Relaxed structures from a DFT study of these cases:
- MoO2Cl2 adsorbed on a full inhibitor layer of (dimethylamino)trimethylsilane (bound by SiMe3(NMe2) + H* → SiC3H9* + C2H7N; 3.0 per nm²), less one molecule per cell, on hydroxylated monoclinic ZrO2(-111), with 4.5 bridging OH per nm²
- the reaction O-H* + MoO2Cl2 → O-MoO2Cl* + HCl at a full inhibitor layer of (dimethylamino)trimethylsilane (bound by SiMe3(NMe2) + H* → SiC3H9* + C2H7N; 3.0 per nm²), less one molecule per cell, on hydroxylated monoclinic ZrO2(-111), with 4.5 bridging OH per nm²
- the reaction O-[C3H9Si]* + MoO2Cl2 → O-MoO2Cl* + [C3H9Si]Cl at a full inhibitor layer of (dimethylamino)trimethylsilane (bound by SiMe3(NMe2) + H* → SiC3H9* + C2H7N; 3.0 per nm²), less one molecule per cell, on hydroxylated monoclinic ZrO2(-111), with 4.5 bridging OH per nm²
- the reaction O-H* + MoO2Cl2 → O-MoO2Cl* + HCl at a full inhibitor layer of (dimethylamino)trimethylsilane (bound by SiMe3(NMe2) + H* → SiC3H9* + C2H7N; 3.0 per nm²) on hydroxylated monoclinic ZrO2(-111), with 4.5 bridging OH per nm²
- the reaction O-[C3H9Si]* + MoO2Cl2 → O-MoO2Cl* + [C3H9Si]Cl at a full inhibitor layer of (dimethylamino)trimethylsilane (bound by SiMe3(NMe2) + H* → SiC3H9* + C2H7N; 3.0 per nm²) on hydroxylated monoclinic ZrO2(-111), with 4.5 bridging OH per nm²
- MoO2Cl2 adsorbed on a full inhibitor layer of (dimethylamino)trimethylsilane (bound by SiMe3(NMe2) + H* → SiC3H9* + C2H7N; 3.0 per nm²) on hydroxylated monoclinic ZrO2(-111), with 4.5 bridging OH per nm²

They can include metastable forms and reference structures, such as a clean host or a free molecule. Learned potentials proposed many of the starting structures, and made any amorphous part.

A slab (C9Cl2H36MoO80Si3Zr36), relaxed in r2SCAN+rVV10 with the first 45 atoms held:
167
Lattice="11.9703 0 0 -4.9808 11.1149 0 0 0 27.5" pbc="T T F"
H 0.136 2.003 6.001
H 6.455 5.707 6.001
H 0.808 9.414 6
H 7.439 2.711 6.131
H 1.79 6.416 6.131
H -3.862 10.115 6.135
O -0.314 2.757 6.399
O 6.005 6.461 6.4
O 0.357 10.167 6.4
O 7.946 3.331 6.665
O 2.297 7.037 6.664
O -3.355 10.739 6.665
O 10.665 0.424 7.316
O 5.014 4.129 7.315
O -0.636 7.834 7.316
O 4.149 0.677 7.63
O 8.146 0.699 7.563
Zr 9.684 2.355 7.648
O -1.501 4.382 7.631
O 2.496 4.404 7.561
Zr 4.033 6.059 7.648
O -3.155 8.109 7.562
O 4.819 8.087 7.63
Zr -1.617 9.764 7.647
Zr 3.741 2.632 8.046
Zr -1.91 6.337 8.046
Zr 4.411 10.042 8.046
Zr 6.226 0.108 8.101
Zr 0.575 3.813 8.1
Zr 6.894 7.518 8.101
O 1.751 2.014 8.175
O 8.07 5.719 8.178
O 2.42 9.424 8.178
Zr 0.501 0.4 8.405
Zr 6.821 4.106 8.405
Zr 1.17 7.811 8.405
O 5.89 2.14 8.743
O 0.24 5.845 8.743
O 6.559 9.55 8.743
O -0.659 2.231 9.026
O 5.661 5.936 9.027
O 0.01 9.641 9.027
O 8.57 3.07 9.241
O 2.919 6.775 9.241
O -2.731 10.48 9.241
O 3.792 3.015 9.986
O -1.86 6.717 9.987
O 4.474 10.422 9.993
O 6.677 0.178 10.311
O 1.024 3.886 10.3
O 7.352 7.598 10.316
O 0.254 0.311 10.543
O 6.565 4.021 10.534
O 0.91 7.73 10.542
Zr 5.553 2.035 10.855
Zr -0.099 5.734 10.858
Zr 6.219 9.441 10.86
O -1.407 4.165 11.049
O 4.245 0.472 11.062
Zr -0.26 2.327 11.128
Zr 6.051 6.032 11.134
O 4.919 7.881 11.057
Zr 0.404 9.736 11.161
Zr 8.616 3.532 11.273
Zr 2.957 7.249 11.273
Zr -2.673 10.957 11.267
O 9.758 1.727 11.423
O 4.098 5.453 11.407
O -1.569 9.14 11.416
Zr 8.431 0.16 11.585
Zr 2.776 3.89 11.586
Zr -2.87 7.553 11.587
O 1.808 1.869 11.885
O 8.104 5.549 11.897
O 2.483 9.274 11.888
O 7.302 1.978 12.067
O 1.642 5.697 12.057
O -4.004 9.395 12.12
O 4.574 3.003 12.431
O -1.13 6.62 12.45
O 5.251 10.35 12.47
O -0.17 2.837 13.135
O 6.124 6.515 13.159
O 0.448 10.173 13.16
O 8.926 3.608 13.471
O 3.285 7.313 13.469
O -2.358 11.065 13.478
O 8.135 0.045 13.688
O 2.474 3.793 13.692
O -3.213 7.434 13.702
Zr 1.55 1.79 14.036
Zr 2.182 9.169 14.038
Zr 7.847 5.438 14.059
O 0.865 7.63 14.251
Zr -3.574 9.452 14.3
O 0.274 0.188 14.402
Zr 7.71 1.996 14.396
Zr 4.563 3.313 14.396
Zr 2.059 5.794 14.426
Zr -1.11 7.004 14.418
Zr 5.244 10.708 14.431
O 5.695 1.47 14.474
O 6.609 3.842 14.491
Zr -1.232 3.574 14.645
O 0.083 5.214 14.614
Zr 5.065 7.262 14.671
O 6.444 8.9 14.719
Zr -0.583 11.02 14.729
O 9.837 1.649 14.888
O 4.176 5.325 14.919
O -1.58 9.019 14.856
O 3.303 1.791 15.12
O -2.365 5.39 15.142
O 3.989 9.116 15.094
O 0.467 2.722 15.667
O 6.749 6.299 15.707
O 1.175 10.128 15.687
H 1.673 10.839 16.135
O 2.158 6.367 16.343
O 7.625 1.473 16.369
H 0.63 2.3 16.522
O -3.626 9.679 16.586
H -0.503 8.058 16.731
O -1.375 10.814 16.832
H 10.768 0.288 16.915
H -0.98 6.304 16.881
H 7.485 9.377 16.91
H 9.344 3.719 17.04
H 4.453 10.195 17.088
H 6.409 3.469 17.192
H 4.796 4.229 17.257
Si 6.522 5.981 17.322
C -0.443 7.144 17.338
H 4.269 7.078 17.336
C 4.908 11.1 17.502
Si 8.648 1.395 17.649
C 5.823 4.278 17.635
H 10.711 2.807 17.73
Si 1.348 6.735 17.719
H 5.544 8.264 17.722
O 1.503 1.202 17.785
C 9.637 2.993 17.808
H 8.904 5.604 17.819
C 5.231 7.224 17.847
H 2.27 9.016 17.788
Mo -2.689 10.84 17.967
H 8.456 7.282 18.083
C 8.124 6.252 18.212
H 0.993 4.372 18.35
H -0.993 7.367 18.258
C 2.032 8.266 18.546
H 5.297 10.828 18.488
H 5.77 4.092 18.712
H 9.471 3.497 18.763
C 1.422 5.249 18.844
H 5.009 7.098 18.911
H 7.091 0.151 19.111
H 2.457 5.004 19.097
H 2.924 8.088 19.146
C 7.63 1.099 19.181
H 1.268 8.695 19.201
H 6.886 1.887 19.318
H 8.03 6.068 19.286
Cl -4.138 9.589 19.375
H 0.878 5.41 19.778
Cl -1.344 11.093 19.806
H 8.254 1.061 20.077

A slab (C9ClH35MoO80Si3Zr36), relaxed in r2SCAN+rVV10 with the first 45 atoms held:
165
Lattice="11.9703 0 0 -4.9808 11.1149 0 0 0 27.5" pbc="T T F"
H 0.136 2.003 6.001
H 6.455 5.707 6.001
H 0.808 9.414 6
H 7.439 2.711 6.131
H 1.79 6.416 6.131
H -3.862 10.115 6.135
O -0.314 2.757 6.399
O 6.005 6.461 6.4
O 0.357 10.167 6.4
O 7.946 3.331 6.665
O 2.297 7.037 6.664
O -3.355 10.739 6.665
O 10.665 0.424 7.316
O 5.014 4.129 7.315
O -0.636 7.834 7.316
O 4.149 0.677 7.63
O 8.146 0.699 7.563
Zr 9.684 2.355 7.648
O -1.501 4.382 7.631
O 2.496 4.404 7.561
Zr 4.033 6.059 7.648
O -3.155 8.109 7.562
O 4.819 8.087 7.63
Zr -1.617 9.764 7.647
Zr 3.741 2.632 8.046
Zr -1.91 6.337 8.046
Zr 4.411 10.042 8.046
Zr 6.226 0.108 8.101
Zr 0.575 3.813 8.1
Zr 6.894 7.518 8.101
O 1.751 2.014 8.175
O 8.07 5.719 8.178
O 2.42 9.424 8.178
Zr 0.501 0.4 8.405
Zr 6.821 4.106 8.405
Zr 1.17 7.811 8.405
O 5.89 2.14 8.743
O 0.24 5.845 8.743
O 6.559 9.55 8.743
O -0.659 2.231 9.026
O 5.661 5.936 9.027
O 0.01 9.641 9.027
O 8.57 3.07 9.241
O 2.919 6.775 9.241
O -2.731 10.48 9.241
O 3.791 3.025 9.989
O -1.846 6.71 9.981
O 4.471 10.43 9.996
O 6.676 0.181 10.322
O 1.03 3.888 10.303
O 7.35 7.603 10.308
O 0.253 0.314 10.541
O 6.562 4.023 10.538
O 0.911 7.726 10.547
Zr 6.198 9.449 10.849
Zr 5.544 2.052 10.883
Zr -0.083 5.723 10.859
O 4.249 0.466 11.043
O 4.911 7.885 11.038
Zr -0.262 2.335 11.121
O -1.407 4.168 11.052
Zr 6.054 6.034 11.133
Zr 0.407 9.74 11.165
Zr 8.613 3.528 11.278
Zr 2.958 7.249 11.27
Zr -2.659 10.973 11.251
O 9.757 1.728 11.418
O 4.109 5.455 11.425
O -1.57 9.14 11.424
Zr 8.424 0.175 11.6
Zr 2.806 3.873 11.615
Zr -2.859 7.539 11.552
O 1.797 1.877 11.877
O 8.108 5.549 11.885
O 2.482 9.283 11.875
O 7.301 1.985 12.068
O 1.654 5.683 12.07
O -4.005 9.398 12.096
O -1.125 6.612 12.443
O 4.545 2.955 12.47
O 5.254 10.351 12.486
O -0.19 2.821 13.139
O 6.15 6.58 13.141
O 0.439 10.154 13.183
O -2.343 11.071 13.441
O 8.92 3.615 13.492
O 3.275 7.345 13.456
O 8.112 0.055 13.708
O 2.483 3.779 13.745
O -3.184 7.44 13.655
Zr 1.518 1.78 14.013
Zr 7.848 5.453 14.047
Zr 2.197 9.163 14.018
O 0.841 7.622 14.207
Zr -3.603 9.452 14.168
O 0.294 0.171 14.436
Zr 7.672 2.021 14.44
O 6.569 3.883 14.399
Zr 2.047 5.807 14.4
Zr -1.118 7.008 14.409
O 5.667 1.472 14.543
Zr 4.557 3.362 14.522
Zr 5.24 10.726 14.451
O 0.06 5.226 14.604
Zr -1.239 3.577 14.663
Zr 5.076 7.279 14.667
O 6.485 8.933 14.775
Zr -0.592 10.981 14.772
O 9.841 1.633 14.862
O 4.185 5.397 14.857
O -1.733 9.061 15.019
O -2.369 5.422 15.138
O 3.999 9.123 15.092
O 3.204 1.706 15.212
O 0.466 2.701 15.622
O 6.805 6.362 15.677
O 1.129 9.98 15.656
O 2.132 6.361 16.314
O 7.721 1.897 16.441
H 0.878 2.558 16.497
H 1.404 10.29 16.522
O 4.516 3.239 16.731
H -0.585 7.949 16.804
O 4.184 0.181 16.94
H 10.808 0.366 16.93
H -0.926 6.174 16.981
H 4.335 10.463 16.959
H 9.638 4.018 17.091
H 4.784 8.137 17.198
Si 6.807 6.625 17.314
H -3.001 7.86 17.262
Mo 3.691 1.828 17.414
H -0.972 2.888 17.403
H 4.323 6.428 17.422
C -0.432 7.049 17.416
H 7.59 8.964 17.381
C 9.869 0.152 17.458
Si 8.812 1.709 17.649
O 2.004 2.022 17.646
H 2.669 8.912 17.638
C 9.992 3.182 17.707
H 6.809 4.192 17.686
Si 1.399 6.777 17.714
C 5.065 7.192 17.678
C 7.991 8.006 17.725
C 7.14 5.063 18.258
H -0.951 7.256 18.356
C 2.063 8.403 18.39
H 5.174 10.863 18.434
H 8.194 4.94 18.506
H 1.195 4.464 18.578
H 10.09 3.591 18.716
H 4.965 7.388 18.749
H 1.237 9.064 18.669
H 8.153 8.089 18.804
C 1.632 5.397 18.945
H 2.694 5.206 19.125
H 6.579 5.069 19.197
H 7.282 0.665 19.293
C 7.936 1.542 19.281
H 2.689 8.266 19.274
H 7.319 2.412 19.507
Cl 4.421 1.903 19.575
H 1.169 5.631 19.907
H 8.665 1.421 20.088

A slab (C9Cl2H36MoO80Si3Zr36), relaxed in r2SCAN+rVV10 with the first 45 atoms held:
167
Lattice="11.9703 0 0 -4.9808 11.1149 0 0 0 27.5" pbc="T T F"
H 0.136 2.003 6.001
H 6.455 5.707 6.001
H 0.808 9.414 6
H 7.439 2.711 6.131
H 1.79 6.416 6.131
H -3.862 10.115 6.135
O -0.314 2.757 6.399
O 6.005 6.461 6.4
O 0.357 10.167 6.4
O 7.946 3.331 6.665
O 2.297 7.037 6.664
O -3.355 10.739 6.665
O 10.665 0.424 7.316
O 5.014 4.129 7.315
O -0.636 7.834 7.316
O 4.149 0.677 7.63
O 8.146 0.699 7.563
Zr 9.684 2.355 7.648
O -1.501 4.382 7.631
O 2.496 4.404 7.561
Zr 4.033 6.059 7.648
O -3.155 8.109 7.562
O 4.819 8.087 7.63
Zr -1.617 9.764 7.647
Zr 3.741 2.632 8.046
Zr -1.91 6.337 8.046
Zr 4.411 10.042 8.046
Zr 6.226 0.108 8.101
Zr 0.575 3.813 8.1
Zr 6.894 7.518 8.101
O 1.751 2.014 8.175
O 8.07 5.719 8.178
O 2.42 9.424 8.178
Zr 0.501 0.4 8.405
Zr 6.821 4.106 8.405
Zr 1.17 7.811 8.405
O 5.89 2.14 8.743
O 0.24 5.845 8.743
O 6.559 9.55 8.743
O -0.659 2.231 9.026
O 5.661 5.936 9.027
O 0.01 9.641 9.027
O 8.57 3.07 9.241
O 2.919 6.775 9.241
O -2.731 10.48 9.241
O 3.805 3.03 9.99
O -1.853 6.728 9.981
O 4.477 10.444 9.992
O 6.685 0.201 10.325
O 1.035 3.891 10.298
O 7.351 7.603 10.311
O 0.246 0.316 10.544
O 6.568 4.017 10.54
O 0.911 7.734 10.549
Zr -0.087 5.735 10.843
Zr 5.547 2.042 10.873
Zr 6.216 9.447 10.868
O 4.244 0.469 11.016
O -1.411 4.164 10.999
O 4.909 7.884 11.011
Zr -0.261 2.332 11.115
Zr 6.05 6.038 11.129
Zr 0.392 9.765 11.206
Zr 8.625 3.548 11.258
Zr 2.957 7.265 11.262
Zr -2.673 10.96 11.261
O 9.755 1.732 11.442
O 4.11 5.452 11.433
O -1.555 9.131 11.435
Zr 8.436 0.154 11.585
Zr 2.797 3.878 11.592
Zr -2.875 7.561 11.579
O 1.811 1.883 11.862
O 8.103 5.56 11.882
O 2.462 9.302 11.877
O 7.3 1.981 12.121
O 1.658 5.689 12.054
O -4.004 9.4 12.103
O -1.155 6.545 12.435
O 4.569 2.936 12.477
O 5.209 10.307 12.488
O -0.16 2.886 13.11
O 6.154 6.601 13.136
O 0.459 10.29 13.223
O 8.964 3.636 13.438
O 3.324 7.374 13.426
O -2.33 11.058 13.395
O 8.14 0.076 13.725
O 2.47 3.813 13.714
O -3.189 7.457 13.69
Zr 1.563 1.768 13.99
Zr 7.864 5.48 14.037
Zr 2.187 9.179 14.02
O 0.878 7.591 14.056
O 0.218 0.243 14.238
Zr 7.769 2.05 14.314
O 6.611 3.873 14.325
Zr 2.086 5.835 14.342
Zr -3.555 9.514 14.298
Zr -1.079 6.981 14.376
Zr 4.54 3.392 14.473
Zr 5.243 10.734 14.466
Zr -1.21 3.598 14.622
O 0.139 5.201 14.725
Zr 5.091 7.313 14.656
O -1.494 8.938 14.811
O 6.488 8.969 14.765
O 5.743 1.513 14.878
O 9.788 1.708 14.931
O 4.184 5.401 14.851
Zr -0.724 10.93 14.902
O 3.283 1.795 15.052
O -2.344 5.388 15.132
O 3.998 9.122 15.104
O 0.438 2.632 15.715
O 6.804 6.378 15.678
O 1.102 9.881 15.658
O -2.743 10.572 15.986
H 0.977 3.286 16.176
O 2.214 6.496 16.251
H 1.806 0.192 16.432
O 7.585 1.87 16.469
H 1.292 9.814 16.597
O 5.03 3.323 16.702
H -0.529 8.005 16.804
O 4.765 0.462 17.007
Mo 5.871 1.832 17.007
H -0.86 6.245 17.009
H -2.992 8.053 17.222
H 10.058 2.61 17.315
Si 7.012 6.53 17.319
C -0.349 7.119 17.428
H 7.487 8.969 17.446
Cl 5.351 10.65 17.401
H 7.618 4.126 17.539
H 4.77 7.583 17.56
H 4.676 5.821 17.718
Si 1.489 6.816 17.669
C 8.005 8.051 17.721
H 2.821 8.928 17.74
H 1.235 1.549 17.831
H 8.99 5.184 17.841
C 7.917 5.063 18.008
C 5.274 6.699 17.974
C 10.212 2.565 18.395
H 1.174 4.46 18.366
H -0.842 7.33 18.382
C 2.212 8.367 18.456
H 1.359 0.021 18.731
C 0.908 1.015 18.725
H -1.151 3.417 18.712
Si 11.026 0.957 18.82
C 1.671 5.334 18.8
H 8.205 8.088 18.797
H 1.427 9.028 18.837
H 9.228 2.645 18.858
H 2.72 5.072 18.956
H 7.751 4.963 19.085
H 5.255 6.832 19.059
Cl 6.282 1.898 19.277
H 2.868 8.13 19.298
H 1.296 1.563 19.59
H 1.218 5.512 19.779
H 9.349 0.164 20.438
C 10.436 0.26 20.436
H 5.89 10.393 20.63
H 10.72 0.924 21.257

A slab (C6ClH27MoO80Si2Zr36), relaxed in r2SCAN+rVV10 with the first 45 atoms held:
153
Lattice="11.9703 0 0 -4.9808 11.1149 0 0 0 27.5" pbc="T T F"
H 0.136 2.003 6.001
H 6.455 5.707 6.001
H 0.808 9.414 6
H 7.439 2.711 6.131
H 1.79 6.416 6.131
H -3.862 10.115 6.135
O -0.314 2.757 6.399
O 6.005 6.461 6.4
O 0.357 10.167 6.4
O 7.946 3.331 6.665
O 2.297 7.037 6.664
O -3.355 10.739 6.665
O 10.665 0.424 7.316
O 5.014 4.129 7.315
O -0.636 7.834 7.316
O 4.149 0.677 7.63
O 8.146 0.699 7.563
Zr 9.684 2.355 7.648
O -1.501 4.382 7.631
O 2.496 4.404 7.561
Zr 4.033 6.059 7.648
O -3.155 8.109 7.562
O 4.819 8.087 7.63
Zr -1.617 9.764 7.647
Zr 3.741 2.632 8.046
Zr -1.91 6.337 8.046
Zr 4.411 10.042 8.046
Zr 6.226 0.108 8.101
Zr 0.575 3.813 8.1
Zr 6.894 7.518 8.101
O 1.751 2.014 8.175
O 8.07 5.719 8.178
O 2.42 9.424 8.178
Zr 0.501 0.4 8.405
Zr 6.821 4.106 8.405
Zr 1.17 7.811 8.405
O 5.89 2.14 8.743
O 0.24 5.845 8.743
O 6.559 9.55 8.743
O -0.659 2.231 9.026
O 5.661 5.936 9.027
O 0.01 9.641 9.027
O 8.57 3.07 9.241
O 2.919 6.775 9.241
O -2.731 10.48 9.241
O 3.803 3.034 9.988
O -1.855 6.725 9.983
O 4.479 10.442 9.987
O 6.681 0.2 10.32
O 1.033 3.892 10.3
O 7.355 7.6 10.31
O 0.245 0.315 10.545
O 6.569 4.02 10.54
O 0.909 7.733 10.549
Zr -0.086 5.737 10.845
Zr 5.543 2.045 10.871
Zr 6.226 9.439 10.855
O 4.242 0.47 11.017
O -1.41 4.163 11.007
O 4.912 7.884 11.007
Zr -0.261 2.333 11.119
Zr 6.051 6.038 11.133
Zr 0.389 9.762 11.205
Zr 8.625 3.546 11.263
Zr 2.959 7.267 11.263
Zr -2.673 10.963 11.263
O 9.755 1.727 11.444
O 4.113 5.456 11.441
O -1.557 9.132 11.436
Zr 8.424 0.156 11.567
Zr 2.796 3.88 11.594
Zr -2.872 7.559 11.584
O 1.808 1.886 11.863
O 8.103 5.556 11.893
O 2.463 9.301 11.87
O 7.298 1.983 12.113
O 1.661 5.695 12.054
O -4.006 9.398 12.106
O -1.153 6.55 12.437
O 4.566 2.937 12.471
O 5.204 10.295 12.466
O -0.168 2.876 13.121
O 6.159 6.617 13.14
O 0.461 10.285 13.219
O 3.329 7.389 13.436
O -2.324 11.064 13.394
O 8.971 3.621 13.451
O 8.136 0.073 13.701
O 2.47 3.816 13.713
O -3.189 7.458 13.697
Zr 1.566 1.771 13.995
Zr 7.867 5.478 14.045
Zr 2.188 9.185 14.02
O 0.881 7.592 14.067
O 0.222 0.238 14.216
Zr 7.763 2.041 14.314
O 6.615 3.875 14.321
Zr -3.548 9.518 14.301
Zr 2.085 5.836 14.353
Zr -1.079 6.982 14.382
Zr 5.246 10.729 14.406
Zr 4.544 3.394 14.47
Zr -1.206 3.585 14.642
O 0.136 5.196 14.72
Zr 5.094 7.315 14.66
O 4.189 5.408 14.845
O -1.494 8.946 14.806
O 6.491 8.987 14.798
O 5.743 1.518 14.854
Zr -0.718 10.943 14.899
O 9.783 1.671 14.95
O 3.286 1.801 15.055
O -2.341 5.385 15.133
O 4.007 9.152 15.123
O 0.433 2.605 15.72
O 6.801 6.372 15.69
O 1.101 9.884 15.654
O -2.738 10.588 15.989
H 0.977 3.187 16.261
O 2.213 6.487 16.257
H 1.823 0.208 16.447
O 7.575 1.864 16.476
H 1.3 9.845 16.592
O 5.029 3.336 16.675
H -0.511 8.064 16.744
O 4.787 0.471 17.01
Mo 5.871 1.854 17.028
H -0.844 6.304 16.974
H -3.147 8.202 17.249
Si 7.023 6.471 17.338
C -0.346 7.19 17.386
H 7.853 4.116 17.452
H 7.249 8.94 17.533
Si 1.484 6.869 17.663
H 4.713 7.326 17.656
H 2.869 8.943 17.653
H 9.117 5.28 17.836
H 4.76 5.564 17.771
C 7.87 8.074 17.769
C 8.057 5.056 17.967
C 5.295 6.477 18.039
H -0.859 7.414 18.326
C 2.247 8.428 18.392
H 1.101 4.559 18.475
H 8.09 8.105 18.841
H 1.482 9.124 18.75
C 1.625 5.44 18.857
H 7.874 4.891 19.032
H 2.667 5.16 19.027
H 5.295 6.579 19.128
H 2.893 8.204 19.244
Cl 6.228 2 19.281
H 1.18 5.685 19.825
